Relaxed crystal structures

NiSi (Pmmn), relaxed in r2SCAN:
{"group": "Pmmn", "origin": 2, "cell": {"a": 3.272, "b": 2.963, "c": 4.669}, "sites": [["Ni", "2a", 0.25, 0.25, 0.1569], ["Si", "2a", 0.25, 0.25, 0.6566]]}

NiPtSi4 (P4/mmm), relaxed in r2SCAN:
{"group": "P4/mmm", "cell": {"a": 3.926, "c": 5.655}, "sites": [["Ni", "1a", 0, 0, 0], ["Pt", "1d", 0.5, 0.5, 0.5], ["Si", "4i", 0, 0.5, 0.2321]]}

NiSi (P4/nmm), relaxed in r2SCAN:
{"group": "P4/nmm", "origin": 2, "cell": {"a": 3.123, "c": 4.659}, "sites": [["Ni", "2c", 0.25, 0.25, 0.1564], ["Si", "2c", 0.25, 0.25, 0.6558]]}
